Relaxed structures from a DFT study of these cases:
- MoCl5 adsorbed on a full inhibitor layer of 2,2,6,6-tetramethyl-3,5-heptanedione (enol) (bound by Hthd → C11H19O2* + ½ H2; 1.3 per nm²) on bare Mo(110)
- the reaction MoCl5 → MoCl4* + Cl* at a full inhibitor layer of 2,2,6,6-tetramethyl-3,5-heptanedione (enol) (bound by Hthd → C11H19O2* + ½ H2; 1.3 per nm²) on bare Mo(110)
- MoCl5 adsorbed on a full inhibitor layer of 2,2,6,6-tetramethyl-3,5-heptanedione (enol) (bound by Hthd → C11H19O2* + ½ H2; 1.3 per nm²), less one molecule per cell, on bare Mo(110)
- the reaction MoCl5 → MoCl4* + Cl* at a full inhibitor layer of 2,2,6,6-tetramethyl-3,5-heptanedione (enol) (bound by Hthd → C11H19O2* + ½ H2; 1.3 per nm²), less one molecule per cell, on bare Mo(110)

They can include metastable forms and reference structures, such as a clean host or a free molecule. Learned potentials proposed many of the starting structures, and made any amorphous part.

A slab (C22Cl5H38Mo89O4, net moment 0.7 μB), relaxed in r2SCAN+rVV10 with the first 44 atoms held:
158
Lattice="12.9631 0 0 -6.1003 11.8623 0 0 0 25" pbc="T T F"
Mo 6.482 0 6
Mo 9.15 0.539 6
Mo 11.819 1.078 6
Mo 1.525 1.618 6
Mo 4.194 2.157 6
Mo 6.863 2.696 6
Mo 9.532 3.235 6
Mo -0.762 3.774 6
Mo 1.906 4.314 6
Mo 4.575 4.853 6
Mo 7.244 5.392 6
Mo -3.05 5.931 6
Mo -0.381 6.47 6
Mo 2.288 7.01 6
Mo 4.957 7.549 6
Mo 7.625 8.088 6
Mo -2.669 8.627 6
Mo 0 9.166 6
Mo 2.669 9.706 6
Mo 5.338 10.245 6
Mo -4.957 10.784 6
Mo -2.288 11.323 6
Mo 0 0 8.223
Mo 2.669 0.539 8.223
Mo 5.338 1.078 8.223
Mo 8.007 1.618 8.223
Mo 10.676 2.157 8.223
Mo 0.381 2.696 8.223
Mo 3.05 3.235 8.223
Mo 5.719 3.774 8.223
Mo 8.388 4.314 8.223
Mo -1.906 4.853 8.223
Mo 0.763 5.392 8.223
Mo 3.431 5.931 8.223
Mo 6.1 6.47 8.223
Mo 8.769 7.01 8.223
Mo -1.525 7.549 8.223
Mo 1.144 8.088 8.223
Mo 3.813 8.627 8.223
Mo 6.482 9.166 8.223
Mo -3.813 9.706 8.223
Mo -1.144 10.245 8.223
Mo 1.525 10.784 8.223
Mo 4.194 11.323 8.223
Mo 9.16 0.54 10.44
Mo 1.916 4.283 10.44
Mo 4.568 4.864 10.44
Mo 9.889 5.914 10.425
Mo -0.394 6.485 10.435
Mo 2.295 7.036 10.43
Mo -2.671 8.601 10.422
Mo 2.683 9.713 10.433
Mo 5.337 10.275 10.433
Mo 6.491 0.03 10.511
Mo 11.836 1.113 10.467
Mo 1.518 1.612 10.462
Mo 4.185 2.144 10.463
Mo 6.835 2.7 10.497
Mo 9.52 3.24 10.465
Mo -0.755 3.778 10.464
Mo 7.226 5.379 10.466
Mo 4.973 7.557 10.461
Mo 7.624 8.082 10.496
Mo 0.02 9.196 10.463
Mo -4.961 10.782 10.524
Mo -2.283 11.319 10.458
Mo 0.796 5.437 12.519
Mo -1.477 7.554 12.547
Mo 4.204 11.318 12.534
Mo 10.662 2.13 12.634
Mo 3.049 3.263 12.563
Mo 8.414 4.383 12.642
Mo -1.923 4.897 12.622
Mo 3.443 5.981 12.587
Mo 6.006 6.393 12.646
Mo 8.688 6.975 12.594
Mo 1.215 8.106 12.607
Mo 3.851 8.672 12.568
Mo -3.711 9.639 12.617
Mo -1.166 10.178 12.559
Mo 2.661 0.469 12.721
Mo 5.253 1.015 12.711
Mo 8.145 1.632 12.736
Mo 5.743 3.724 12.655
Mo -6.054 11.831 12.701
Mo 0.387 2.758 12.753
Mo 6.396 9.235 12.753
Mo 1.567 10.772 12.763
O 6.312 2.195 14.089
O 8.292 8.457 14.096
O -0.426 11.362 14.143
O -3.457 10.914 14.271
Cl 1.623 6.482 14.644
H 7.57 4.498 14.667
Mo -0.198 4.609 14.737
H 6.792 6.328 14.675
H 5.108 7.067 14.745
C 7.139 10.469 14.706
C 7.787 0.406 14.795
C 7.483 1.831 14.793
Cl 1.854 3.257 14.81
Cl -1.991 6.352 14.772
C 7.169 8.981 14.759
C 0.801 11.105 14.795
C -4.636 11.37 14.824
Cl 11.673 2.395 14.869
H 9.302 3.967 14.944
H -0.173 8.554 15.033
H 3.301 1.44 15.33
C 6.025 6.829 15.308
H 6.314 10.851 15.302
H 8.699 0.22 15.354
C 8.313 4.102 15.396
H 2.425 9.034 15.475
H -1.351 9.603 15.813
C 6.638 8.099 15.904
C -0.355 9.166 15.918
C 7.798 2.779 15.952
H 4.768 9.177 15.981
H 3.963 0.044 16.126
H 5.744 3.526 16.116
H 5.763 6.095 16.073
C 0.714 10.241 16.067
C 1.81 0.075 16.233
C 3.17 0.784 16.191
H 8.402 4.875 16.163
H 8.601 7.217 16.28
C 2.075 9.6 16.341
H 9.742 1.882 16.372
H 0.648 1.92 16.513
H -3.482 9.942 16.649
H 2.83 10.353 16.581
C 6.497 3.034 16.736
C 5.539 8.827 16.672
C 7.76 7.62 16.847
H -0.354 8.503 16.787
H 12.717 0.439 16.86
C 0.735 0.917 16.911
C 8.854 2.217 16.904
H 3.306 1.382 17.095
H 6.072 2.098 17.102
Cl -0.11 4.803 17.15
C -4.082 10.711 17.139
H -0.58 11.645 17.14
H 2.001 8.923 17.195
H 5.919 9.682 17.233
C 0.35 11.1 17.289
H 5.069 8.142 17.381
H -5.041 10.292 17.431
H 8.467 1.39 17.497
H 7.368 6.824 17.485
H 8.134 8.402 17.496
H 1.137 11.818 17.515
H 9.168 3.003 17.594
H 6.711 3.673 17.596
H 0.99 1.015 17.97
H -3.563 11.022 18.05
H 0.226 10.455 18.161

A slab (C22Cl5H38Mo89O4), relaxed in r2SCAN+rVV10 with the first 44 atoms held:
158
Lattice="12.9631 0 0 -6.1003 11.8623 0 0 0 25" pbc="T T F"
Mo 6.482 0 6
Mo 9.15 0.539 6
Mo 11.819 1.078 6
Mo 1.525 1.618 6
Mo 4.194 2.157 6
Mo 6.863 2.696 6
Mo 9.532 3.235 6
Mo -0.762 3.774 6
Mo 1.906 4.314 6
Mo 4.575 4.853 6
Mo 7.244 5.392 6
Mo -3.05 5.931 6
Mo -0.381 6.47 6
Mo 2.288 7.01 6
Mo 4.957 7.549 6
Mo 7.625 8.088 6
Mo -2.669 8.627 6
Mo 0 9.166 6
Mo 2.669 9.706 6
Mo 5.338 10.245 6
Mo -4.957 10.784 6
Mo -2.288 11.323 6
Mo 0 0 8.223
Mo 2.669 0.539 8.223
Mo 5.338 1.078 8.223
Mo 8.007 1.618 8.223
Mo 10.676 2.157 8.223
Mo 0.381 2.696 8.223
Mo 3.05 3.235 8.223
Mo 5.719 3.774 8.223
Mo 8.388 4.314 8.223
Mo -1.906 4.853 8.223
Mo 0.763 5.392 8.223
Mo 3.431 5.931 8.223
Mo 6.1 6.47 8.223
Mo 8.769 7.01 8.223
Mo -1.525 7.549 8.223
Mo 1.144 8.088 8.223
Mo 3.813 8.627 8.223
Mo 6.482 9.166 8.223
Mo -3.813 9.706 8.223
Mo -1.144 10.245 8.223
Mo 1.525 10.784 8.223
Mo 4.194 11.323 8.223
Mo 9.158 0.534 10.437
Mo 11.812 1.094 10.443
Mo 1.521 1.591 10.44
Mo 9.894 5.931 10.421
Mo 2.278 7.017 10.447
Mo -2.675 8.594 10.433
Mo 2.687 9.697 10.431
Mo 5.338 10.276 10.449
Mo -2.279 11.319 10.442
Mo 6.494 0.026 10.501
Mo 4.197 2.17 10.461
Mo 6.854 2.695 10.497
Mo 9.513 3.253 10.452
Mo -0.751 3.77 10.455
Mo 1.916 4.292 10.455
Mo 4.572 4.871 10.461
Mo 7.239 5.393 10.464
Mo -0.393 6.466 10.453
Mo 4.967 7.562 10.462
Mo 7.614 8.098 10.485
Mo 0.021 9.177 10.461
Mo -4.957 10.76 10.502
Mo 4.16 11.269 12.524
Mo 2.698 0.555 12.623
Mo 10.646 2.163 12.621
Mo 0.445 2.743 12.634
Mo 3.025 3.194 12.593
Mo 8.381 4.336 12.627
Mo 3.498 5.933 12.588
Mo 6.109 6.444 12.622
Mo 8.723 6.984 12.638
Mo -1.469 7.603 12.556
Mo 1.173 8.069 12.599
Mo 3.821 8.586 12.582
Mo -3.737 9.705 12.625
Mo -1.189 10.199 12.553
Mo 5.263 1.013 12.708
Mo 8.152 1.584 12.722
Mo 5.794 3.758 12.674
Mo -1.909 4.877 12.655
Mo 0.786 5.431 12.668
Mo 6.368 9.261 12.737
Mo 1.576 10.748 12.725
Mo 0.012 0.028 12.835
O 6.263 2.148 14.142
O 8.259 8.54 14.109
O -3.644 11.066 14.222
O -0.522 11.358 14.163
Cl 11.933 1.607 14.602
Mo -0.506 4.003 14.565
Cl 3.976 4.351 14.575
Cl -2.508 6.553 14.553
H 7.543 4.394 14.727
H 5.361 6.782 14.713
C 7.085 8.985 14.74
C 0.733 11.035 14.734
C 7.744 0.325 14.755
C 7.451 1.751 14.782
H 7.141 6.344 14.781
C 7.008 10.446 14.773
C -4.853 11.418 14.818
H 9.291 3.894 14.937
H -0.225 8.45 14.971
Cl 0.907 5.901 15.095
H 8.655 0.118 15.307
H 3.001 1.62 15.318
C 6.275 6.727 15.341
C 8.313 3.998 15.424
H 6.168 10.774 15.376
H 2.231 8.794 15.471
H 4.564 8.873 15.634
H 1.441 2.367 15.689
H -1.439 9.522 15.676
C -0.448 9.093 15.83
C 6.571 8.116 15.885
C 2.17 1.63 16.032
C 7.842 2.649 15.957
C 0.627 10.161 15.996
H 6.062 5.997 16.125
C 1.577 0.233 16.19
H 9.837 1.807 16.191
H 8.422 4.75 16.21
H 5.809 3.375 16.304
C 1.96 9.477 16.283
H -2.484 11.35 16.262
C 5.27 8.683 16.448
H 2.775 10.196 16.403
H 8.583 7.653 16.596
H -0.481 8.448 16.711
C 8.962 2.042 16.797
C 6.606 2.869 16.847
H -3.665 10.162 16.797
C -3.412 11.222 16.813
H 12.509 0.813 16.856
Cl -1.101 3.929 16.902
H 2.564 1.978 16.991
C 7.627 7.999 16.994
H 5.421 9.609 17.005
H -0.609 11.673 16.969
H 4.816 7.956 17.126
C 0.42 0.261 17.193
H 6.215 1.923 17.221
H 1.888 8.899 17.208
C 0.251 11.043 17.198
H 8.635 1.141 17.316
H 9.287 2.766 17.543
H 7.782 8.958 17.488
H 6.976 11.113 17.469
H 1.081 11.685 17.489
H 6.889 3.483 17.706
H 7.29 7.286 17.75
H -3.253 11.528 17.849
H 0.768 0.755 18.101
H -0.008 10.417 18.056

A slab (C22Cl5H38Mo89O4, net moment 0.7 μB), relaxed in r2SCAN+rVV10 with the first 44 atoms held:
158
Lattice="12.9631 0 0 -6.1003 11.8623 0 0 0 25" pbc="T T F"
Mo 6.482 0 6
Mo 9.15 0.539 6
Mo 11.819 1.078 6
Mo 1.525 1.618 6
Mo 4.194 2.157 6
Mo 6.863 2.696 6
Mo 9.532 3.235 6
Mo -0.762 3.774 6
Mo 1.906 4.314 6
Mo 4.575 4.853 6
Mo 7.244 5.392 6
Mo -3.05 5.931 6
Mo -0.381 6.47 6
Mo 2.288 7.01 6
Mo 4.957 7.549 6
Mo 7.625 8.088 6
Mo -2.669 8.627 6
Mo 0 9.166 6
Mo 2.669 9.706 6
Mo 5.338 10.245 6
Mo -4.957 10.784 6
Mo -2.288 11.323 6
Mo 0 0 8.223
Mo 2.669 0.539 8.223
Mo 5.338 1.078 8.223
Mo 8.007 1.618 8.223
Mo 10.676 2.157 8.223
Mo 0.381 2.696 8.223
Mo 3.05 3.235 8.223
Mo 5.719 3.774 8.223
Mo 8.388 4.314 8.223
Mo -1.906 4.853 8.223
Mo 0.763 5.392 8.223
Mo 3.431 5.931 8.223
Mo 6.1 6.47 8.223
Mo 8.769 7.01 8.223
Mo -1.525 7.549 8.223
Mo 1.144 8.088 8.223
Mo 3.813 8.627 8.223
Mo 6.482 9.166 8.223
Mo -3.813 9.706 8.223
Mo -1.144 10.245 8.223
Mo 1.525 10.784 8.223
Mo 4.194 11.323 8.223
Mo 9.16 0.539 10.44
Mo 1.916 4.284 10.441
Mo 4.568 4.864 10.439
Mo 9.889 5.915 10.425
Mo -0.394 6.485 10.434
Mo 2.295 7.037 10.43
Mo -2.671 8.602 10.422
Mo 2.684 9.713 10.433
Mo 5.337 10.275 10.434
Mo 6.491 0.03 10.51
Mo 11.836 1.113 10.466
Mo 1.519 1.613 10.461
Mo 4.185 2.145 10.463
Mo 6.836 2.7 10.497
Mo 9.52 3.24 10.465
Mo -0.755 3.778 10.464
Mo 7.226 5.379 10.466
Mo 4.973 7.558 10.462
Mo 7.624 8.083 10.495
Mo 0.02 9.196 10.463
Mo -4.96 10.782 10.523
Mo -2.283 11.32 10.458
Mo 0.795 5.438 12.52
Mo -1.477 7.554 12.548
Mo 4.206 11.317 12.535
Mo 10.664 2.131 12.635
Mo 3.049 3.265 12.563
Mo 8.414 4.385 12.644
Mo -1.924 4.898 12.621
Mo 3.442 5.981 12.587
Mo 6.006 6.394 12.643
Mo 8.688 6.976 12.593
Mo 1.217 8.107 12.607
Mo 3.851 8.673 12.57
Mo -3.711 9.64 12.616
Mo -1.164 10.177 12.558
Mo 2.664 0.469 12.721
Mo 5.255 1.015 12.71
Mo 8.146 1.633 12.736
Mo 5.743 3.724 12.654
Mo -6.052 11.831 12.7
Mo 0.387 2.757 12.752
Mo 6.397 9.236 12.755
Mo 1.566 10.774 12.764
O 6.312 2.195 14.089
O 8.288 8.459 14.092
O -0.418 11.362 14.141
O -3.454 10.912 14.271
Cl 1.618 6.486 14.643
H 7.568 4.502 14.666
Mo -0.199 4.609 14.737
H 6.786 6.333 14.672
C 7.141 10.472 14.708
C 7.791 0.41 14.796
C 7.484 1.834 14.792
Cl 1.854 3.259 14.81
Cl -1.99 6.354 14.773
H 5.103 7.069 14.765
C 7.169 8.984 14.762
C 0.806 11.107 14.796
C -4.632 11.37 14.824
Cl 11.673 2.393 14.87
H 9.301 3.97 14.941
H -0.173 8.561 15.027
H 3.305 1.442 15.318
C 6.027 6.831 15.316
H 6.317 10.855 15.305
H 8.703 0.226 15.355
C 8.312 4.106 15.395
H 2.43 9.035 15.475
H -1.347 9.608 15.817
C 6.646 8.1 15.908
C -0.351 9.169 15.916
C 7.798 2.783 15.951
H 4.778 9.181 16.005
H 3.972 0.053 16.122
H 5.743 3.529 16.114
H 5.778 6.094 16.082
C 0.719 10.242 16.067
C 1.818 0.078 16.231
C 3.176 0.791 16.182
H 8.403 4.879 16.161
H 8.605 7.202 16.263
C 2.08 9.601 16.341
H 9.744 1.894 16.374
H 0.649 1.919 16.509
H -3.466 9.95 16.646
H 2.835 10.354 16.581
C 6.496 3.038 16.734
C 5.555 8.828 16.688
C 7.776 7.618 16.839
H -0.347 8.502 16.782
H 12.727 0.435 16.867
C 0.743 0.919 16.911
C 8.853 2.224 16.904
H 3.312 1.395 17.082
H 6.072 2.102 17.101
Cl -0.11 4.801 17.15
C -4.067 10.716 17.138
H -0.575 11.647 17.14
H 2.005 8.924 17.196
H 5.943 9.682 17.246
C 0.355 11.101 17.29
H 5.091 8.143 17.401
H -5.024 10.293 17.433
H 8.469 1.393 17.494
H 7.385 6.832 17.49
H 8.168 8.402 17.475
H 1.142 11.817 17.518
H 9.162 3.01 17.597
H 6.71 3.677 17.594
H 1.003 1.022 17.968
H -3.547 11.03 18.047
H 0.227 10.454 18.161

A slab (C22Cl5H38Mo89O4), relaxed in r2SCAN+rVV10 with the first 44 atoms held:
158
Lattice="12.9631 0 0 -6.1003 11.8623 0 0 0 25" pbc="T T F"
Mo 6.482 0 6
Mo 9.15 0.539 6
Mo 11.819 1.078 6
Mo 1.525 1.618 6
Mo 4.194 2.157 6
Mo 6.863 2.696 6
Mo 9.532 3.235 6
Mo -0.762 3.774 6
Mo 1.906 4.314 6
Mo 4.575 4.853 6
Mo 7.244 5.392 6
Mo -3.05 5.931 6
Mo -0.381 6.47 6
Mo 2.288 7.01 6
Mo 4.957 7.549 6
Mo 7.625 8.088 6
Mo -2.669 8.627 6
Mo 0 9.166 6
Mo 2.669 9.706 6
Mo 5.338 10.245 6
Mo -4.957 10.784 6
Mo -2.288 11.323 6
Mo 0 0 8.223
Mo 2.669 0.539 8.223
Mo 5.338 1.078 8.223
Mo 8.007 1.618 8.223
Mo 10.676 2.157 8.223
Mo 0.381 2.696 8.223
Mo 3.05 3.235 8.223
Mo 5.719 3.774 8.223
Mo 8.388 4.314 8.223
Mo -1.906 4.853 8.223
Mo 0.763 5.392 8.223
Mo 3.431 5.931 8.223
Mo 6.1 6.47 8.223
Mo 8.769 7.01 8.223
Mo -1.525 7.549 8.223
Mo 1.144 8.088 8.223
Mo 3.813 8.627 8.223
Mo 6.482 9.166 8.223
Mo -3.813 9.706 8.223
Mo -1.144 10.245 8.223
Mo 1.525 10.784 8.223
Mo 4.194 11.323 8.223
Mo 9.16 0.535 10.436
Mo 11.811 1.097 10.442
Mo 1.52 1.594 10.436
Mo 9.894 5.932 10.423
Mo 2.279 7.018 10.446
Mo -2.673 8.595 10.436
Mo 2.689 9.695 10.428
Mo 5.338 10.276 10.447
Mo -2.28 11.321 10.445
Mo 6.494 0.024 10.503
Mo 4.193 2.165 10.468
Mo 6.854 2.694 10.499
Mo 9.514 3.253 10.451
Mo -0.753 3.772 10.455
Mo 1.916 4.292 10.455
Mo 4.572 4.871 10.46
Mo 7.239 5.393 10.464
Mo -0.392 6.467 10.453
Mo 4.968 7.562 10.462
Mo 7.614 8.098 10.482
Mo 0.021 9.178 10.459
Mo -4.956 10.762 10.498
Mo 4.16 11.268 12.523
Mo 2.679 0.547 12.644
Mo 10.64 2.159 12.622
Mo 0.443 2.746 12.632
Mo 3.023 3.195 12.593
Mo 8.38 4.333 12.627
Mo 3.496 5.933 12.587
Mo 6.109 6.446 12.621
Mo 8.721 6.983 12.636
Mo -1.468 7.604 12.558
Mo 1.172 8.072 12.596
Mo 3.825 8.585 12.583
Mo -3.739 9.709 12.618
Mo -1.188 10.208 12.557
Mo 5.261 1.014 12.71
Mo 8.15 1.583 12.721
Mo 5.795 3.76 12.674
Mo -1.907 4.882 12.657
Mo 0.785 5.434 12.667
Mo 6.372 9.26 12.736
Mo 1.577 10.751 12.716
Mo 0.017 0.025 12.81
O 6.249 2.154 14.146
O 8.251 8.544 14.095
O -3.596 11.043 14.246
O -0.558 11.368 14.184
Cl 11.949 1.608 14.592
Mo -0.503 4.005 14.565
Cl 3.978 4.356 14.572
Cl -2.515 6.556 14.553
C 7.725 0.324 14.747
H 7.529 4.398 14.733
H 5.372 6.802 14.714
C 7.088 9.003 14.738
C 0.707 11.039 14.725
C 7.439 1.752 14.777
H 7.149 6.356 14.805
C 7.034 10.469 14.762
C -4.803 11.415 14.821
H 9.278 3.893 14.923
H -0.239 8.452 14.959
Cl 0.907 5.905 15.094
H 8.634 0.11 15.298
H 3.074 1.604 15.332
C 8.305 3.998 15.42
C 6.28 6.747 15.352
H 2.226 8.805 15.439
H 6.2 10.811 15.365
H 1.506 2.369 15.631
H 4.565 8.887 15.646
H -1.451 9.517 15.678
C -0.458 9.09 15.823
C 6.578 8.14 15.889
C 2.219 1.637 16.018
C 7.839 2.646 15.952
C 0.616 10.158 15.986
H 6.054 6.027 16.14
C 1.612 0.247 16.189
H 9.834 1.8 16.166
H 8.426 4.745 16.208
H 5.808 3.371 16.315
C 1.952 9.475 16.261
H -2.462 11.335 16.288
H 2.763 10.196 16.393
C 5.281 8.712 16.454
H 8.597 7.69 16.592
H -0.483 8.44 16.701
H -0.408 0.882 16.847
C 8.965 2.036 16.781
H -3.663 10.18 16.849
C -3.393 11.236 16.838
C 6.61 2.863 16.852
Cl -1.102 3.928 16.9
H 2.584 2.004 16.981
C 7.639 8.026 16.994
H 5.436 9.648 16.993
H -0.603 11.673 16.974
C 0.446 0.299 17.181
H 6.221 1.916 17.225
H 4.837 7.997 17.15
H 1.883 8.882 17.177
C 0.251 11.035 17.195
H 8.642 1.134 17.3
H 6.97 11.157 17.445
H 9.298 2.758 17.526
H 7.785 8.984 17.493
H 1.088 11.668 17.487
H 6.898 3.475 17.71
H 7.311 7.306 17.748
H -3.234 11.566 17.867
H 0.803 0.772 18.098
H -0.009 10.406 18.05

A slab (C11Cl5H19Mo89O2, net moment 0.8 μB), relaxed in r2SCAN+rVV10 with the first 44 atoms held:
126
Lattice="12.9631 0 0 -6.1003 11.8623 0 0 0 25" pbc="T T F"
Mo 6.482 0 6
Mo 9.15 0.539 6
Mo 11.819 1.078 6
Mo 1.525 1.618 6
Mo 4.194 2.157 6
Mo 6.863 2.696 6
Mo 9.532 3.235 6
Mo -0.762 3.774 6
Mo 1.906 4.314 6
Mo 4.575 4.853 6
Mo 7.244 5.392 6
Mo -3.05 5.931 6
Mo -0.381 6.47 6
Mo 2.288 7.01 6
Mo 4.957 7.549 6
Mo 7.625 8.088 6
Mo -2.669 8.627 6
Mo 0 9.166 6
Mo 2.669 9.706 6
Mo 5.338 10.245 6
Mo -4.957 10.784 6
Mo -2.288 11.323 6
Mo 0 0 8.223
Mo 2.669 0.539 8.223
Mo 5.338 1.078 8.223
Mo 8.007 1.618 8.223
Mo 10.676 2.157 8.223
Mo 0.381 2.696 8.223
Mo 3.05 3.235 8.223
Mo 5.719 3.774 8.223
Mo 8.388 4.314 8.223
Mo -1.906 4.853 8.223
Mo 0.763 5.392 8.223
Mo 3.431 5.931 8.223
Mo 6.1 6.47 8.223
Mo 8.769 7.01 8.223
Mo -1.525 7.549 8.223
Mo 1.144 8.088 8.223
Mo 3.813 8.627 8.223
Mo 6.482 9.166 8.223
Mo -3.813 9.706 8.223
Mo -1.144 10.245 8.223
Mo 1.525 10.784 8.223
Mo 4.194 11.323 8.223
Mo 9.167 0.533 10.435
Mo 4.215 2.157 10.437
Mo 1.924 4.329 10.427
Mo 9.903 5.921 10.445
Mo -0.395 6.498 10.423
Mo -2.68 8.621 10.439
Mo 2.676 9.697 10.445
Mo 6.486 0.031 10.5
Mo 11.822 1.079 10.456
Mo 1.54 1.602 10.477
Mo 6.859 2.714 10.486
Mo 9.525 3.251 10.455
Mo -0.761 3.779 10.465
Mo 4.559 4.852 10.455
Mo 7.235 5.393 10.473
Mo 2.275 7.005 10.464
Mo 4.942 7.527 10.481
Mo 7.619 8.085 10.457
Mo 0.016 9.192 10.468
Mo 5.343 10.242 10.463
Mo -4.949 10.773 10.455
Mo -2.281 11.315 10.465
Mo -1.547 7.571 12.536
Mo 4.179 11.272 12.549
Mo 2.642 0.521 12.623
Mo 10.713 2.138 12.639
Mo 0.458 2.758 12.602
Mo 3.108 3.213 12.609
Mo 5.798 3.758 12.63
Mo -1.893 4.851 12.627
Mo 0.758 5.439 12.608
Mo 6.092 6.444 12.584
Mo 8.738 7.056 12.579
Mo 1.159 8.128 12.61
Mo 3.806 8.616 12.582
Mo 6.465 9.188 12.599
Mo -3.836 9.727 12.599
Mo -1.215 10.187 12.588
Mo 5.306 1.015 12.666
Mo 8.179 1.663 12.704
Mo 8.486 4.422 12.666
Mo 1.565 10.811 12.715
Mo 6.814 11.838 12.659
Mo 3.404 5.86 12.769
O 6.351 2.201 14.066
O -0.324 11.335 14.11
Cl -0.625 1.582 14.541
Mo 1.598 4.066 14.745
C 7.852 0.426 14.783
C 7.538 1.85 14.752
Cl 3.097 2.035 14.838
H 9.118 4.209 14.809
H 7.317 4.581 14.768
Cl -0.57 5.471 14.77
C 0.913 11.096 14.75
H 1.285 8.261 14.868
H -0.484 8.69 14.979
Cl 3.352 5.719 15.23
H 8.784 0.258 15.308
C 8.158 4.199 15.375
C 0.48 8.706 15.498
H 3.03 9.793 15.848
C 7.883 2.794 15.903
C 0.876 10.117 15.929
H 9.97 2.178 15.986
H 8.289 4.927 16.179
H 5.787 3.237 16.347
H 0.402 8.04 16.361
H -1.157 10.666 16.499
C 2.256 10.029 16.586
C 9.121 2.317 16.66
C 6.675 2.854 16.854
C -0.161 10.622 16.945
Cl 1.008 3.582 16.98
H 2.527 10.954 17.097
H 8.936 1.383 17.193
H 6.441 1.864 17.247
H 2.249 9.231 17.331
H 0.101 11.621 17.298
H 9.405 3.068 17.399
H 6.9 3.511 17.697
H -0.198 9.956 17.809

A slab (C11Cl5H19Mo89O2, net moment 0.6 μB), relaxed in r2SCAN+rVV10 with the first 44 atoms held:
126
Lattice="12.9631 0 0 -6.1003 11.8623 0 0 0 25" pbc="T T F"
Mo 6.482 0 6
Mo 9.15 0.539 6
Mo 11.819 1.078 6
Mo 1.525 1.618 6
Mo 4.194 2.157 6
Mo 6.863 2.696 6
Mo 9.532 3.235 6
Mo -0.762 3.774 6
Mo 1.906 4.314 6
Mo 4.575 4.853 6
Mo 7.244 5.392 6
Mo -3.05 5.931 6
Mo -0.381 6.47 6
Mo 2.288 7.01 6
Mo 4.957 7.549 6
Mo 7.625 8.088 6
Mo -2.669 8.627 6
Mo 0 9.166 6
Mo 2.669 9.706 6
Mo 5.338 10.245 6
Mo -4.957 10.784 6
Mo -2.288 11.323 6
Mo 0 0 8.223
Mo 2.669 0.539 8.223
Mo 5.338 1.078 8.223
Mo 8.007 1.618 8.223
Mo 10.676 2.157 8.223
Mo 0.381 2.696 8.223
Mo 3.05 3.235 8.223
Mo 5.719 3.774 8.223
Mo 8.388 4.314 8.223
Mo -1.906 4.853 8.223
Mo 0.763 5.392 8.223
Mo 3.431 5.931 8.223
Mo 6.1 6.47 8.223
Mo 8.769 7.01 8.223
Mo -1.525 7.549 8.223
Mo 1.144 8.088 8.223
Mo 3.813 8.627 8.223
Mo 6.482 9.166 8.223
Mo -3.813 9.706 8.223
Mo -1.144 10.245 8.223
Mo 1.525 10.784 8.223
Mo 4.194 11.323 8.223
Mo 9.156 0.522 10.449
Mo 1.91 4.317 10.448
Mo 9.92 5.913 10.436
Mo -0.374 6.471 10.445
Mo 7.63 8.086 10.434
Mo -2.668 8.596 10.424
Mo 2.658 9.703 10.429
Mo 5.314 10.254 10.443
Mo -2.268 11.334 10.44
Mo 6.479 0.039 10.494
Mo 11.823 1.093 10.463
Mo 1.531 1.607 10.466
Mo 4.192 2.174 10.457
Mo 6.851 2.716 10.496
Mo 9.525 3.223 10.454
Mo -0.756 3.771 10.455
Mo 4.586 4.874 10.471
Mo 7.264 5.406 10.481
Mo 2.293 7.012 10.475
Mo 4.967 7.55 10.497
Mo 0.012 9.17 10.473
Mo -4.978 10.791 10.458
Mo -1.891 4.848 12.549
Mo -3.74 9.77 12.541
Mo 4.193 11.282 12.528
Mo 0.002 0.056 12.643
Mo 2.68 0.561 12.62
Mo 10.711 2.179 12.593
Mo 0.391 2.71 12.604
Mo 3.051 3.222 12.575
Mo 5.776 3.753 12.646
Mo 8.437 4.375 12.645
Mo 0.768 5.378 12.583
Mo 3.382 5.832 12.626
Mo -1.534 7.569 12.615
Mo 1.11 8.057 12.615
Mo 3.793 8.594 12.607
Mo -1.165 10.201 12.556
Mo 5.273 1.016 12.739
Mo 8.157 1.648 12.69
Mo 6.107 6.506 12.701
Mo 8.715 7.052 12.695
Mo 6.511 9.203 12.662
Mo 1.563 10.803 12.705
O 6.351 2.198 14.113
O -0.32 11.325 14.139
Cl 4.331 6.991 14.561
H 9.196 4.163 14.723
Mo 7.948 8.598 14.72
C 7.869 0.415 14.773
C 7.554 1.835 14.753
H 7.398 4.581 14.771
Cl -2.905 7.153 14.828
Cl 6.212 10.53 14.786
C 0.933 11.086 14.753
H 1.248 8.244 14.89
Cl -3.48 10.495 14.937
H -0.492 8.728 15.054
H 8.81 0.244 15.278
C 8.262 4.177 15.331
C 0.483 8.719 15.543
H 3.077 9.761 15.748
H 10.059 2.107 15.827
C 7.986 2.78 15.873
C 0.935 10.12 15.944
H 8.441 4.906 16.122
H 5.936 3.273 16.432
H 0.412 8.066 16.417
Cl 7.048 7.406 16.522
C 2.347 10.005 16.526
C 9.258 2.279 16.556
H -1.047 10.723 16.621
C 6.84 2.874 16.895
C -0.031 10.658 17.011
H 2.662 10.921 17.028
H 9.087 1.358 17.115
H 6.608 1.894 17.315
H 9.608 3.036 17.261
H 2.367 9.203 17.266
H 0.278 11.651 17.341
H 7.127 3.54 17.711
H -0.036 9.998 17.882
